Relaxed structures from a DFT study of Ta(HN(CH3)2)(N(CH3)2)4(NH2) adsorbed on N-terminated ε-TaN(10-11)

They can include metastable forms and reference structures, such as a clean host or a free molecule. Learned potentials proposed many of the starting structures, and made any amorphous part.

A slab (C10H33N90Ta85), relaxed in rev-vdW-DF2 with the first 98 atoms held:
218
Lattice="14.9646 0 0 -5.2147 13.088 0 0 0 30" pbc="T T F"
N 11.251 1.442 6
N 1.955 3.312 6
N 7.623 5.182 6
N -1.673 7.051 6
N 3.996 8.921 6
N 9.664 10.791 6
N 0.368 12.661 6
Ta 7.607 0.112 6.553
Ta 13.276 1.981 6.553
Ta 3.98 3.851 6.553
Ta 9.648 5.721 6.553
Ta 0.352 7.59 6.553
Ta 6.02 9.46 6.553
Ta -3.276 11.33 6.553
N 3.023 0.073 6.961
Ta 1.599 1.541 6.961
N 8.692 1.943 6.961
Ta 7.267 3.411 6.961
N -0.604 3.812 6.961
Ta -2.029 5.281 6.961
N 5.064 5.682 6.961
Ta 3.64 7.15 6.961
N 10.732 7.552 6.961
Ta 9.308 9.02 6.961
N 1.436 9.422 6.961
Ta 0.012 10.89 6.961
N 7.105 11.291 6.961
Ta 5.68 12.76 6.961
Ta 4.886 1.101 7.369
Ta 10.555 2.971 7.369
Ta 1.259 4.841 7.369
Ta 6.927 6.711 7.369
Ta -2.369 8.58 7.369
Ta 3.3 10.45 7.369
Ta 8.968 12.32 7.369
N -0.182 1.239 7.922
N 5.487 3.109 7.922
N 11.155 4.979 7.922
N 1.859 6.848 7.922
N 7.527 8.718 7.922
N -1.769 10.588 7.922
N 3.9 12.457 7.922
N 6.716 0.673 8.447
N 12.385 2.542 8.447
N 3.089 4.412 8.447
N 8.757 6.282 8.447
N -0.539 8.151 8.447
N 5.129 10.021 8.447
N -4.167 11.891 8.447
Ta 8.741 1.212 9
Ta -0.555 3.081 9
Ta 5.113 4.951 9
Ta 10.782 6.821 9
Ta 1.486 8.69 9
Ta 7.154 10.56 9
Ta -2.142 12.43 9
Ta 12.029 0.772 9.408
N 4.157 1.173 9.408
Ta 2.733 2.641 9.408
N 9.826 3.043 9.408
Ta 8.401 4.511 9.408
N 0.529 4.912 9.408
Ta -0.895 6.381 9.408
N 6.198 6.782 9.408
Ta 4.773 8.251 9.408
N -3.098 8.652 9.408
Ta 10.442 10.12 9.408
N 2.57 10.521 9.408
Ta 1.146 11.99 9.408
N 8.239 12.391 9.408
Ta 0.352 0.332 9.816
Ta 6.02 2.201 9.816
Ta 11.689 4.071 9.816
Ta 2.393 5.941 9.816
Ta 8.061 7.811 9.816
Ta -1.235 9.68 9.816
Ta 4.433 11.55 9.816
N 10.248 0.469 10.369
N 0.952 2.339 10.369
N 6.62 4.209 10.369
N 12.289 6.078 10.369
N 2.993 7.948 10.369
N 8.661 9.818 10.369
N -0.635 11.688 10.369
N 7.85 1.772 10.894
N -1.446 3.642 10.894
N 4.223 5.512 10.894
N 9.891 7.382 10.894
N 0.595 9.251 10.894
N 6.263 11.121 10.894
N -3.033 12.991 10.894
Ta 4.206 0.442 11.447
Ta 9.875 2.312 11.447
Ta 0.579 4.181 11.447
Ta 6.247 6.051 11.447
Ta -3.049 7.921 11.447
Ta 2.619 9.79 11.447
Ta 8.288 11.66 11.447
Ta 5.914 9.345 11.847
N -1.967 9.745 11.849
N 14.594 0.396 11.856
Ta 13.18 1.864 11.854
N 5.295 2.264 11.857
Ta 3.883 3.736 11.852
N 10.965 4.13 11.855
Ta 9.555 5.606 11.853
N 1.666 6.004 11.858
Ta 0.254 7.474 11.853
N 7.336 7.882 11.863
Ta -3.385 11.215 11.856
N 3.708 11.613 11.857
Ta 2.296 13.085 11.852
Ta 1.489 1.43 12.266
Ta 7.154 3.3 12.268
Ta 12.827 5.164 12.266
Ta 3.526 7.038 12.267
Ta 9.199 8.923 12.276
Ta -0.098 10.78 12.265
Ta 5.567 12.648 12.267
N 11.391 1.573 12.795
N 2.096 3.446 12.794
N 7.764 5.316 12.796
N -1.535 7.18 12.792
N 4.13 9.053 12.796
N 9.789 10.93 12.798
N 0.509 12.794 12.793
N 3.306 0.961 13.335
N 8.97 2.83 13.339
N -0.323 4.695 13.34
N 5.344 6.567 13.336
N 1.716 10.306 13.338
N 7.383 12.178 13.335
N 11.017 8.44 13.371
Ta 5.375 1.606 13.934
Ta 11.048 3.469 13.935
Ta 1.746 5.344 13.936
Ta 7.408 7.226 13.935
Ta -1.872 9.085 13.917
Ta 3.784 10.955 13.933
Ta 9.467 12.817 13.925
Ta 10.601 6.607 14.246
Ta 8.56 1.033 14.273
N 0.769 1.548 14.324
Ta -0.733 2.898 14.274
N 6.433 3.425 14.326
Ta 4.931 4.773 14.276
N 12.113 5.276 14.321
N 2.798 7.165 14.324
Ta 1.298 8.514 14.278
N 8.424 9.048 14.28
Ta 6.944 10.385 14.254
N -0.817 10.901 14.315
Ta -2.318 12.246 14.253
N 4.847 12.772 14.326
Ta 11.959 0.739 14.593
Ta 2.659 2.611 14.594
Ta 8.328 4.482 14.588
Ta -0.975 6.352 14.596
Ta 4.693 8.217 14.595
Ta 1.074 11.962 14.593
Ta 10.395 10.059 14.687
N 6.804 0.702 15.16
N 12.474 2.567 15.161
N 3.175 4.44 15.159
N 8.849 6.313 15.158
N -0.463 8.188 15.169
N 5.201 10.044 15.165
N -4.063 11.926 15.177
H 11.012 8.442 16.562
H 9.38 8.524 16.564
N 10.227 9.108 16.639
H -2.264 6.901 17.148
H -1.791 9.982 17.117
H -1.472 11.744 17.114
H 9.242 11.756 17.118
H -3.757 11.334 17.194
H 7.544 11.308 17.359
H 11.011 6.556 17.646
H 7.842 6.889 17.642
C -1.866 10.9 17.715
H 7.607 8.638 17.895
C 8.472 11.621 17.887
C 12.013 6.802 18.024
N -3.273 11.161 18.096
H 2.33 0.164 18.221
H 8.258 12.615 18.333
C 7.839 7.693 18.403
H 12.381 5.939 18.611
H -0.86 8.305 18.575
H -1.252 10.807 18.619
N -2.957 8.02 18.823
C -3.33 12.445 18.829
N 8.852 10.649 18.891
Ta 10.402 9.313 18.977
H 7.019 7.474 19.115
N 9.125 7.762 19.093
H -4.37 12.702 19.058
H 9.258 5.642 19.168
C -1.619 8.213 19.375
H 6.826 10.32 19.441
C 9.351 6.527 19.83
H -2.766 12.357 19.766
C 7.801 10.564 19.905
H -1.328 7.343 19.995
H -1.578 9.111 20.004
H 10.347 6.512 20.286
H 7.677 11.533 20.427
H 8.599 6.411 20.635
H 8.031 9.794 20.653
N 10.858 9.723 20.908
H 10.041 11.674 20.974
H 11.681 7.822 21.359
C 10.548 10.955 21.624
C 11.429 8.767 21.851
H -3.497 11.427 22.022
H -2.619 9.168 22.326
H 9.893 10.747 22.493
H 10.709 8.553 22.664

A slab (C10H33N90Ta85), relaxed in rev-vdW-DF2 with the first 98 atoms held:
218
Lattice="14.9646 0 0 -5.2147 13.088 0 0 0 30" pbc="T T F"
N 11.251 1.442 6
N 1.955 3.312 6
N 7.623 5.182 6
N -1.673 7.051 6
N 3.996 8.921 6
N 9.664 10.791 6
N 0.368 12.661 6
Ta 7.607 0.112 6.553
Ta 13.276 1.981 6.553
Ta 3.98 3.851 6.553
Ta 9.648 5.721 6.553
Ta 0.352 7.59 6.553
Ta 6.02 9.46 6.553
Ta -3.276 11.33 6.553
N 3.023 0.073 6.961
Ta 1.599 1.541 6.961
N 8.692 1.943 6.961
Ta 7.267 3.411 6.961
N -0.604 3.812 6.961
Ta -2.029 5.281 6.961
N 5.064 5.682 6.961
Ta 3.64 7.15 6.961
N 10.732 7.552 6.961
Ta 9.308 9.02 6.961
N 1.436 9.422 6.961
Ta 0.012 10.89 6.961
N 7.105 11.291 6.961
Ta 5.68 12.76 6.961
Ta 4.886 1.101 7.369
Ta 10.555 2.971 7.369
Ta 1.259 4.841 7.369
Ta 6.927 6.711 7.369
Ta -2.369 8.58 7.369
Ta 3.3 10.45 7.369
Ta 8.968 12.32 7.369
N -0.182 1.239 7.922
N 5.487 3.109 7.922
N 11.155 4.979 7.922
N 1.859 6.848 7.922
N 7.527 8.718 7.922
N -1.769 10.588 7.922
N 3.9 12.457 7.922
N 6.716 0.673 8.447
N 12.385 2.542 8.447
N 3.089 4.412 8.447
N 8.757 6.282 8.447
N -0.539 8.151 8.447
N 5.129 10.021 8.447
N -4.167 11.891 8.447
Ta 8.741 1.212 9
Ta -0.555 3.081 9
Ta 5.113 4.951 9
Ta 10.782 6.821 9
Ta 1.486 8.69 9
Ta 7.154 10.56 9
Ta -2.142 12.43 9
Ta 12.029 0.772 9.408
N 4.157 1.173 9.408
Ta 2.733 2.641 9.408
N 9.826 3.043 9.408
Ta 8.401 4.511 9.408
N 0.529 4.912 9.408
Ta -0.895 6.381 9.408
N 6.198 6.782 9.408
Ta 4.773 8.251 9.408
N -3.098 8.652 9.408
Ta 10.442 10.12 9.408
N 2.57 10.521 9.408
Ta 1.146 11.99 9.408
N 8.239 12.391 9.408
Ta 0.352 0.332 9.816
Ta 6.02 2.201 9.816
Ta 11.689 4.071 9.816
Ta 2.393 5.941 9.816
Ta 8.061 7.811 9.816
Ta -1.235 9.68 9.816
Ta 4.433 11.55 9.816
N 10.248 0.469 10.369
N 0.952 2.339 10.369
N 6.62 4.209 10.369
N 12.289 6.078 10.369
N 2.993 7.948 10.369
N 8.661 9.818 10.369
N -0.635 11.688 10.369
N 7.85 1.772 10.894
N -1.446 3.642 10.894
N 4.223 5.512 10.894
N 9.891 7.382 10.894
N 0.595 9.251 10.894
N 6.263 11.121 10.894
N -3.033 12.991 10.894
Ta 4.206 0.442 11.447
Ta 9.875 2.312 11.447
Ta 0.579 4.181 11.447
Ta 6.247 6.051 11.447
Ta -3.049 7.921 11.447
Ta 2.619 9.79 11.447
Ta 8.288 11.66 11.447
Ta 9.543 5.606 11.846
N 14.593 0.391 11.856
Ta 13.184 1.867 11.855
N 5.294 2.264 11.857
Ta 3.882 3.735 11.852
N 10.964 4.143 11.862
N 1.66 6.006 11.851
Ta 0.243 7.476 11.856
N 7.334 7.873 11.856
Ta 5.923 9.345 11.852
N -1.958 9.745 11.855
Ta -3.373 11.213 11.853
N 3.708 11.613 11.857
Ta 2.296 13.084 11.852
Ta 1.49 1.424 12.265
Ta 7.154 3.299 12.266
Ta 12.828 5.183 12.276
Ta 3.529 7.04 12.266
Ta 9.193 8.909 12.266
Ta -0.099 10.779 12.267
Ta 5.567 12.649 12.268
N 11.392 1.577 12.797
N 2.093 3.441 12.791
N 7.758 5.314 12.794
N -1.549 7.19 12.796
N 4.137 9.054 12.795
N 9.803 10.922 12.794
N 0.509 12.794 12.794
N 3.305 0.954 13.337
N 8.972 2.829 13.335
N 5.342 6.567 13.34
N 11.01 8.44 13.331
N 1.719 10.309 13.337
N 7.384 12.179 13.341
N -0.319 4.701 13.376
Ta 5.376 1.604 13.934
Ta 11.038 3.487 13.933
Ta 1.757 5.344 13.918
Ta 7.411 7.214 13.934
Ta -1.873 9.077 13.923
Ta 3.79 10.955 13.934
Ta 9.461 12.818 13.935
Ta 8.559 1.034 14.275
N 0.778 1.537 14.324
Ta -0.733 2.869 14.253
N 6.428 3.423 14.323
Ta 4.929 4.772 14.275
N 12.056 5.307 14.282
Ta 10.576 6.647 14.254
N 2.805 7.163 14.322
Ta 1.306 8.508 14.257
N 8.474 9.031 14.326
Ta 6.974 10.38 14.273
N -0.819 10.897 14.325
Ta -2.321 12.246 14.272
N 4.846 12.774 14.327
Ta 11.956 0.744 14.59
Ta 2.657 2.61 14.591
Ta 8.32 4.478 14.593
Ta 4.699 8.223 14.597
Ta 10.373 10.086 14.589
Ta 1.073 11.96 14.594
Ta -0.95 6.323 14.69
N 6.804 0.701 15.158
N 12.477 2.577 15.162
N 3.168 4.441 15.165
N 8.833 6.307 15.164
N -0.442 8.192 15.177
N 5.217 10.051 15.159
N -4.076 11.914 15.162
H -1.834 4.726 16.565
H -0.212 4.889 16.687
N -1.089 5.433 16.665
H 1.122 7.13 17.078
H 10.596 5.033 17.158
H -0.849 7.886 17.177
H 2.35 5.875 17.342
H 11.753 7.835 17.349
H -2.529 9.48 17.277
H -0.366 2.327 17.642
H 11.789 3.796 17.642
C 1.715 6.626 17.854
C -2.596 8.563 17.891
H 0.836 3.612 17.984
C 11.093 4.553 18.026
N -1.247 8.004 18.13
H -0.373 9.945 18.14
H 2.403 7.376 18.3
C 0.077 2.962 18.439
H 10.301 4.025 18.592
H 10.118 6.887 18.709
C -0.421 9.046 18.779
N 11.762 5.539 18.872
N 0.869 6.013 18.864
H -3.069 8.808 18.851
Ta -1.166 5.748 18.998
H 0.594 8.675 18.952
H 12.711 2.058 19.146
H 0.591 2.28 19.143
N -0.953 3.74 19.118
H 2.406 4.655 19.428
C 10.741 6.387 19.476
H -0.872 9.323 19.741
C 13.117 2.833 19.826
C 1.712 5.389 19.882
H 10.052 5.775 20.091
H 11.189 7.153 20.119
H 12.275 3.374 20.271
H 2.337 6.146 20.395
H 13.659 2.305 20.635
H 1.106 4.871 20.637
N -1.283 6.35 20.927
H 0.438 7.58 20.933
H 12.004 5.157 21.433
C -0.356 7.246 21.607
C -2.236 5.831 21.902
H -0.881 8.138 22.003
H 12.173 6.65 22.399
H 0.113 6.739 22.473
H -1.705 5.27 22.696

A slab (C10H33N90Ta85), relaxed in rev-vdW-DF2 with the first 98 atoms held:
218
Lattice="14.9646 0 0 -5.2147 13.088 0 0 0 30" pbc="T T F"
N 11.251 1.442 6
N 1.955 3.312 6
N 7.623 5.182 6
N -1.673 7.051 6
N 3.996 8.921 6
N 9.664 10.791 6
N 0.368 12.661 6
Ta 7.607 0.112 6.553
Ta 13.276 1.981 6.553
Ta 3.98 3.851 6.553
Ta 9.648 5.721 6.553
Ta 0.352 7.59 6.553
Ta 6.02 9.46 6.553
Ta -3.276 11.33 6.553
N 3.023 0.073 6.961
Ta 1.599 1.541 6.961
N 8.692 1.943 6.961
Ta 7.267 3.411 6.961
N -0.604 3.812 6.961
Ta -2.029 5.281 6.961
N 5.064 5.682 6.961
Ta 3.64 7.15 6.961
N 10.732 7.552 6.961
Ta 9.308 9.02 6.961
N 1.436 9.422 6.961
Ta 0.012 10.89 6.961
N 7.105 11.291 6.961
Ta 5.68 12.76 6.961
Ta 4.886 1.101 7.369
Ta 10.555 2.971 7.369
Ta 1.259 4.841 7.369
Ta 6.927 6.711 7.369
Ta -2.369 8.58 7.369
Ta 3.3 10.45 7.369
Ta 8.968 12.32 7.369
N -0.182 1.239 7.922
N 5.487 3.109 7.922
N 11.155 4.979 7.922
N 1.859 6.848 7.922
N 7.527 8.718 7.922
N -1.769 10.588 7.922
N 3.9 12.457 7.922
N 6.716 0.673 8.447
N 12.385 2.542 8.447
N 3.089 4.412 8.447
N 8.757 6.282 8.447
N -0.539 8.151 8.447
N 5.129 10.021 8.447
N -4.167 11.891 8.447
Ta 8.741 1.212 9
Ta -0.555 3.081 9
Ta 5.113 4.951 9
Ta 10.782 6.821 9
Ta 1.486 8.69 9
Ta 7.154 10.56 9
Ta -2.142 12.43 9
Ta 12.029 0.772 9.408
N 4.157 1.173 9.408
Ta 2.733 2.641 9.408
N 9.826 3.043 9.408
Ta 8.401 4.511 9.408
N 0.529 4.912 9.408
Ta -0.895 6.381 9.408
N 6.198 6.782 9.408
Ta 4.773 8.251 9.408
N -3.098 8.652 9.408
Ta 10.442 10.12 9.408
N 2.57 10.521 9.408
Ta 1.146 11.99 9.408
N 8.239 12.391 9.408
Ta 0.352 0.332 9.816
Ta 6.02 2.201 9.816
Ta 11.689 4.071 9.816
Ta 2.393 5.941 9.816
Ta 8.061 7.811 9.816
Ta -1.235 9.68 9.816
Ta 4.433 11.55 9.816
N 10.248 0.469 10.369
N 0.952 2.339 10.369
N 6.62 4.209 10.369
N 12.289 6.078 10.369
N 2.993 7.948 10.369
N 8.661 9.818 10.369
N -0.635 11.688 10.369
N 7.85 1.772 10.894
N -1.446 3.642 10.894
N 4.223 5.512 10.894
N 9.891 7.382 10.894
N 0.595 9.251 10.894
N 6.263 11.121 10.894
N -3.033 12.991 10.894
Ta 4.206 0.442 11.447
Ta 9.875 2.312 11.447
Ta 0.579 4.181 11.447
Ta 6.247 6.051 11.447
Ta -3.049 7.921 11.447
Ta 2.619 9.79 11.447
Ta 8.288 11.66 11.447
Ta 9.543 5.606 11.845
N 14.593 0.391 11.856
Ta 13.184 1.867 11.855
N 5.294 2.265 11.858
Ta 3.882 3.735 11.853
N 10.964 4.143 11.861
N 1.661 6.005 11.851
Ta 0.244 7.475 11.853
N 7.334 7.874 11.857
Ta 5.923 9.345 11.853
N -1.959 9.746 11.856
Ta -3.374 11.213 11.853
N 3.709 11.613 11.857
Ta 2.296 13.084 11.853
Ta 1.49 1.425 12.266
Ta 7.154 3.299 12.266
Ta 12.829 5.184 12.275
Ta 3.53 7.039 12.265
Ta 9.193 8.909 12.266
Ta -0.1 10.779 12.267
Ta 5.568 12.649 12.268
N 11.393 1.577 12.796
N 2.094 3.441 12.792
N 7.759 5.314 12.793
N -1.547 7.19 12.796
N 4.136 9.054 12.795
N 9.803 10.922 12.796
N 0.509 12.794 12.794
N 3.304 0.954 13.336
N 8.972 2.828 13.335
N 5.344 6.567 13.338
N 11.008 8.442 13.325
N 1.719 10.311 13.335
N 7.384 12.178 13.341
N -0.319 4.702 13.378
Ta 5.376 1.604 13.934
Ta 11.038 3.486 13.931
Ta 1.759 5.342 13.921
Ta 7.413 7.212 13.934
Ta -1.874 9.07 13.925
Ta 3.79 10.956 13.934
Ta 9.462 12.815 13.935
Ta 8.559 1.033 14.274
N 0.778 1.536 14.324
Ta -0.731 2.872 14.256
N 6.428 3.423 14.323
Ta 4.93 4.774 14.276
N 12.056 5.304 14.276
Ta 10.583 6.653 14.26
N 2.811 7.157 14.319
Ta 1.311 8.506 14.254
N 8.473 9.029 14.326
Ta 6.974 10.379 14.272
N -0.822 10.898 14.323
Ta -2.322 12.246 14.271
N 4.846 12.775 14.327
Ta 11.956 0.745 14.591
Ta 2.657 2.608 14.593
Ta 8.32 4.479 14.593
Ta 4.7 8.222 14.596
Ta 10.373 10.079 14.594
Ta 1.073 11.96 14.594
Ta -0.956 6.331 14.699
N 6.803 0.7 15.158
N 12.479 2.578 15.162
N 3.17 4.439 15.165
N 8.837 6.306 15.164
N -0.43 8.193 15.151
N 5.217 10.05 15.159
N -4.076 11.91 15.162
H -1.848 4.744 16.62
N -1.154 5.503 16.695
H -0.253 5.009 16.786
H -2.43 7.701 16.893
H 11.184 5.594 16.999
H 1.881 7.189 17.008
H -2.32 10.042 17.283
H -0.753 9.211 17.448
H 11.051 3.882 17.464
H 10.633 8.86 17.457
H 1.525 5.534 17.556
C 10.999 4.923 17.851
C 1.698 6.56 17.902
N -2.432 7.999 17.889
C -1.748 9.315 17.889
H 0.095 2.704 18.108
H 9.951 5.09 18.174
C 11.114 8.235 18.238
H 10.559 7.296 18.32
H 13.35 3.146 18.35
H 1.232 9.088 18.373
H 2.636 6.56 18.493
N 0.589 7.082 18.692
C -0.636 3.106 18.841
N 11.941 5.151 18.93
Ta -1.218 6.138 18.943
H -1.68 9.683 18.922
C 0.981 8.393 19.199
H 11.06 8.778 19.19
N -0.219 4.42 19.318
H 1.817 3.802 19.375
H -0.687 2.375 19.672
H 11.494 3.277 19.832
H 1.893 8.301 19.821
H 0.189 8.843 19.807
C 1.055 4.291 20.015
C 11.556 4.353 20.091
H 1.441 5.269 20.322
H 10.557 4.651 20.465
H 11.33 7.068 20.657
N -1.529 6.946 20.768
H 0.939 3.662 20.919
H 12.283 4.465 20.906
C -2.814 7.336 21.33
H 0.499 6.855 21.376
H -2.855 8.427 21.524
C -0.488 7.11 21.775
H -0.451 8.152 22.149
H 11.98 6.831 22.301
H -0.688 6.458 22.648

A slab (C10H33N90Ta85), relaxed in rev-vdW-DF2 with the first 98 atoms held:
218
Lattice="14.9646 0 0 -5.2147 13.088 0 0 0 30" pbc="T T F"
N 11.251 1.442 6
N 1.955 3.312 6
N 7.623 5.182 6
N -1.673 7.051 6
N 3.996 8.921 6
N 9.664 10.791 6
N 0.368 12.661 6
Ta 7.607 0.112 6.553
Ta 13.276 1.981 6.553
Ta 3.98 3.851 6.553
Ta 9.648 5.721 6.553
Ta 0.352 7.59 6.553
Ta 6.02 9.46 6.553
Ta -3.276 11.33 6.553
N 3.023 0.073 6.961
Ta 1.599 1.541 6.961
N 8.692 1.943 6.961
Ta 7.267 3.411 6.961
N -0.604 3.812 6.961
Ta -2.029 5.281 6.961
N 5.064 5.682 6.961
Ta 3.64 7.15 6.961
N 10.732 7.552 6.961
Ta 9.308 9.02 6.961
N 1.436 9.422 6.961
Ta 0.012 10.89 6.961
N 7.105 11.291 6.961
Ta 5.68 12.76 6.961
Ta 4.886 1.101 7.369
Ta 10.555 2.971 7.369
Ta 1.259 4.841 7.369
Ta 6.927 6.711 7.369
Ta -2.369 8.58 7.369
Ta 3.3 10.45 7.369
Ta 8.968 12.32 7.369
N -0.182 1.239 7.922
N 5.487 3.109 7.922
N 11.155 4.979 7.922
N 1.859 6.848 7.922
N 7.527 8.718 7.922
N -1.769 10.588 7.922
N 3.9 12.457 7.922
N 6.716 0.673 8.447
N 12.385 2.542 8.447
N 3.089 4.412 8.447
N 8.757 6.282 8.447
N -0.539 8.151 8.447
N 5.129 10.021 8.447
N -4.167 11.891 8.447
Ta 8.741 1.212 9
Ta -0.555 3.081 9
Ta 5.113 4.951 9
Ta 10.782 6.821 9
Ta 1.486 8.69 9
Ta 7.154 10.56 9
Ta -2.142 12.43 9
Ta 12.029 0.772 9.408
N 4.157 1.173 9.408
Ta 2.733 2.641 9.408
N 9.826 3.043 9.408
Ta 8.401 4.511 9.408
N 0.529 4.912 9.408
Ta -0.895 6.381 9.408
N 6.198 6.782 9.408
Ta 4.773 8.251 9.408
N -3.098 8.652 9.408
Ta 10.442 10.12 9.408
N 2.57 10.521 9.408
Ta 1.146 11.99 9.408
N 8.239 12.391 9.408
Ta 0.352 0.332 9.816
Ta 6.02 2.201 9.816
Ta 11.689 4.071 9.816
Ta 2.393 5.941 9.816
Ta 8.061 7.811 9.816
Ta -1.235 9.68 9.816
Ta 4.433 11.55 9.816
N 10.248 0.469 10.369
N 0.952 2.339 10.369
N 6.62 4.209 10.369
N 12.289 6.078 10.369
N 2.993 7.948 10.369
N 8.661 9.818 10.369
N -0.635 11.688 10.369
N 7.85 1.772 10.894
N -1.446 3.642 10.894
N 4.223 5.512 10.894
N 9.891 7.382 10.894
N 0.595 9.251 10.894
N 6.263 11.121 10.894
N -3.033 12.991 10.894
Ta 4.206 0.442 11.447
Ta 9.875 2.312 11.447
Ta 0.579 4.181 11.447
Ta 6.247 6.051 11.447
Ta -3.049 7.921 11.447
Ta 2.619 9.79 11.447
Ta 8.288 11.66 11.447
Ta 9.541 5.605 11.845
N 14.592 0.391 11.856
Ta 13.181 1.867 11.853
N 5.294 2.265 11.858
Ta 3.881 3.736 11.853
N 10.963 4.143 11.861
N 1.66 6.006 11.851
Ta 0.244 7.476 11.854
N 7.335 7.874 11.857
Ta 5.923 9.345 11.852
N -1.958 9.743 11.858
Ta -3.372 11.213 11.854
N 3.709 11.613 11.858
Ta 2.296 13.084 11.852
Ta 1.49 1.426 12.266
Ta 7.154 3.299 12.268
Ta 12.829 5.184 12.272
Ta 3.528 7.039 12.265
Ta 9.194 8.91 12.266
Ta -0.099 10.778 12.266
Ta 5.568 12.649 12.269
N 11.392 1.578 12.797
N 2.093 3.442 12.793
N 7.758 5.313 12.795
N -1.541 7.188 12.802
N 4.136 9.054 12.794
N 9.805 10.922 12.795
N 0.508 12.794 12.794
N 3.305 0.955 13.339
N 8.971 2.828 13.336
N 5.343 6.566 13.338
N 11.01 8.441 13.332
N 1.719 10.311 13.334
N 7.384 12.18 13.341
N -0.324 4.704 13.37
Ta 5.374 1.604 13.935
Ta 11.039 3.488 13.934
Ta 1.751 5.341 13.921
Ta 7.411 7.215 13.934
Ta -1.869 9.073 13.929
Ta 3.789 10.954 13.935
Ta 9.46 12.817 13.935
Ta -0.73 2.876 14.242
Ta 8.559 1.033 14.275
N 0.776 1.538 14.319
N 6.426 3.426 14.324
Ta 4.926 4.774 14.277
N 12.052 5.307 14.264
Ta 10.572 6.649 14.252
N 2.808 7.157 14.312
Ta 1.31 8.507 14.251
N 8.474 9.032 14.325
Ta 6.973 10.382 14.273
N -0.82 10.894 14.324
Ta -2.32 12.246 14.274
N 4.846 12.775 14.327
Ta 11.958 0.748 14.592
Ta 2.657 2.609 14.596
Ta 8.321 4.479 14.596
Ta 4.701 8.221 14.594
Ta 10.371 10.085 14.594
Ta 1.073 11.959 14.594
Ta -0.963 6.316 14.708
N 6.803 0.7 15.158
N 12.482 2.582 15.161
N 3.167 4.444 15.169
N 8.83 6.306 15.164
N -0.432 8.183 15.176
N 5.217 10.049 15.16
N -4.077 11.914 15.16
H -1.608 4.668 16.624
N -1.411 5.677 16.739
H 0.987 3.218 16.822
H -2.368 6.063 16.814
H 1.896 6.196 17.04
H 2.35 7.928 17.051
H 0.025 7.647 17.172
H -1.978 8.292 17.323
H -0.654 2.987 17.491
C 1.904 7.108 17.649
H 11.292 7.961 17.746
C 0.402 3.116 17.767
H 11.263 3.61 17.83
N 0.53 7.468 18.061
H 1.021 9.54 18.102
H 2.691 4.343 18.186
C -2.671 8.195 18.171
H 0.742 2.185 18.26
H 11.154 5.326 18.305
H 2.527 6.958 18.541
N 0.605 4.274 18.621
H -2.763 9.193 18.646
C 11.391 4.319 18.672
C 0.585 8.77 18.764
Ta -0.827 5.699 18.998
H 12.707 2.128 19.146
C 2.001 4.286 19.05
N -2.252 7.182 19.123
H -0.419 9.083 19.067
N 12.745 4.253 19.213
H 10.643 4.052 19.444
H 2.24 3.35 19.592
H 2.203 5.132 19.719
H 1.218 8.676 19.655
C 12.949 2.955 19.843
H 10.754 7.02 19.936
H -0.979 2.832 20.176
C 11.8 7.179 20.264
H 12.286 2.842 20.723
H -3.139 8.15 20.797
N -0.135 6.011 20.877
H 12.06 6.385 20.976
H -0.691 8.044 21.058
H 0.479 4.009 21.208
C -0.2 7.254 21.635
C 0.392 4.961 21.741
H 0.812 7.603 21.921
H 1.391 5.229 22.139
H -0.274 4.809 22.613
H -0.766 7.107 22.576
